Relaxed structures from a DFT study of a free-standing (101) film of 5 cation layers cut from rutile (P42/mnm) SnO2; bare

They can include metastable forms, forms that only their symmetry keeps from distorting, and reference structures, such as a clean host or a free molecule. Many lattices were held, and may come from another functional. Learned potentials proposed many of the starting structures, and made any amorphous part.

A film (20 O and 10 Sn atoms), relaxed in r2SCAN+rVV10:
30
Lattice="4.7479 0 0 0 5.7259 0 0 0 26.3" pbc="T T F"
O 3.863 1.554 7.009
O 3.237 4.417 7.01
Sn 2.544 0.32 7.879
Sn 4.558 3.183 7.878
O 1.462 2.036 8.572
O 0.891 4.899 8.572
O 3.27 0.502 9.763
O 3.832 3.365 9.763
Sn 2.329 2.186 10.487
Sn 0.025 5.049 10.487
O 0.889 1 11.291
O 1.465 3.863 11.291
O 3.246 2.284 12.354
O 3.857 5.147 12.354
Sn 4.739 1.108 13.15
Sn 2.365 3.971 13.15
O 0.872 2.795 13.946
O 1.483 5.658 13.946
O 3.839 1.216 15.009
O 3.264 4.079 15.009
Sn 2.399 0.03 15.813
Sn 4.704 2.893 15.813
O 1.458 1.714 16.537
O 0.898 4.577 16.537
O 3.267 0.18 17.728
O 3.837 3.043 17.728
Sn 2.186 1.896 18.422
Sn 0.171 4.76 18.422
O 0.866 0.662 19.291
O 1.491 3.525 19.291
